Relaxed structures from a DFT study of P on Ni's site in NiSi (Pnma)

They can include metastable forms and reference structures, such as a clean host or a free molecule. Learned potentials proposed many of the starting structures, and made any amorphous part.

A periodic cell (Ni47PSi48), relaxed in PBEsol:
96
Lattice="0 0 -11.022 0 -10.0772 -5.511 -10.1986 0 -5.511" pbc="T T T"
Ni -10.13 -9.269 -21.018
Si -9.304 -9.262 -18.806
Si -9.288 -5.858 -18.811
Ni -7.719 -7.563 -18.265
Ni -5.152 -7.551 -17.582
Si -6.771 -9.208 -16.999
Si -6.748 -5.887 -17.023
Si -8.581 -7.556 -16.051
Si -3.442 -7.549 -16.089
Si -8.529 -4.164 -16.077
Si -8.529 -0.879 -16.077
Ni -10.154 -9.261 -15.508
Ni -5.047 -9.183 -15.539
Ni -10.13 -5.851 -15.507
Ni -5.052 -5.904 -15.514
Ni -10.147 -2.521 -15.508
Ni -7.612 -9.232 -14.816
Ni -2.469 -9.206 -14.829
Ni -7.618 -5.862 -14.822
Ni -2.484 -5.892 -14.82
Ni -7.568 -2.521 -14.821
Si -6.037 -7.554 -14.262
Si -0.875 -7.557 -14.279
Si -5.998 -4.333 -14.148
Si -5.998 -0.71 -14.148
Si -4.17 -9.177 -13.374
Si -9.288 -9.263 -13.3
Si -9.304 -5.858 -13.295
Si -4.17 -5.91 -13.307
Si -9.289 -2.521 -13.323
Si -4.116 -2.521 -12.949
Ni -7.719 -7.557 -12.754
Ni -2.567 -7.548 -12.764
Ni -7.709 -4.2 -12.73
Ni -2.597 -4.228 -12.747
Ni -7.709 -0.843 -12.73
Ni -2.597 -0.815 -12.747
Ni -5.152 -7.57 -12.071
Ni -0.042 -7.555 -12.071
Ni -0.03 -4.171 -12.061
Ni -5.158 -4.281 -11.991
Ni -5.158 -0.762 -11.991
Si -6.748 -9.233 -11.512
Si -1.614 -9.241 -11.533
Si -6.772 -5.912 -11.488
Si -1.606 -5.873 -11.507
Si -6.731 -2.521 -11.505
Si -1.643 -2.521 -11.498
Si -3.442 -7.571 -10.578
Si -8.58 -7.564 -10.54
Si -8.568 -4.19 -10.536
Si -3.447 -4.231 -10.517
Si -8.568 -0.853 -10.536
Si -3.447 -0.812 -10.517
Ni -5.052 -9.216 -10.003
Ni -10.154 -5.859 -9.997
Ni -5.047 -5.938 -10.028
Ni -10.167 -2.521 -10.001
Ni -5.042 -2.521 -10.006
Ni -7.618 -9.258 -9.311
Ni -2.484 -9.228 -9.309
Ni -7.612 -5.888 -9.305
Ni -2.469 -5.914 -9.318
Ni -7.568 -2.521 -9.304
Ni -2.523 -2.521 -9.294
Si -6.036 -7.566 -8.751
Si -0.875 -7.563 -8.768
Si -5.999 -4.239 -8.806
Si -5.999 -0.804 -8.806
Si -0.919 -4.191 -8.748
Si -0.919 -0.852 -8.748
Si -4.17 -5.943 -7.863
Si -4.17 -9.21 -7.796
Si -9.271 -2.521 -7.82
Si -4.238 -2.521 -7.781
Ni -2.567 -7.572 -7.253
Ni -2.622 -4.198 -7.258
Ni -2.622 -0.845 -7.258
Ni -7.668 -4.189 -7.248
Ni -7.668 -0.853 -7.248
Ni -0.042 -7.565 -6.56
Ni -5.144 -4.319 -6.649
Ni -5.144 -0.724 -6.649
Ni -0.065 -4.168 -6.541
Ni -0.065 -0.875 -6.541
Si -1.606 -9.247 -5.996
Si -1.614 -5.879 -6.022
Si -6.567 -2.521 -6.037
Si -1.687 -2.521 -5.973
Si -3.469 -4.293 -5.103
Si -3.469 -0.75 -5.103
P -5.071 -2.521 -4.123
Ni -2.655 -2.521 -3.808
Si -0.926 -4.177 -3.241
Si -0.926 -0.866 -3.241
Ni -0.03 -0.872 -1.039
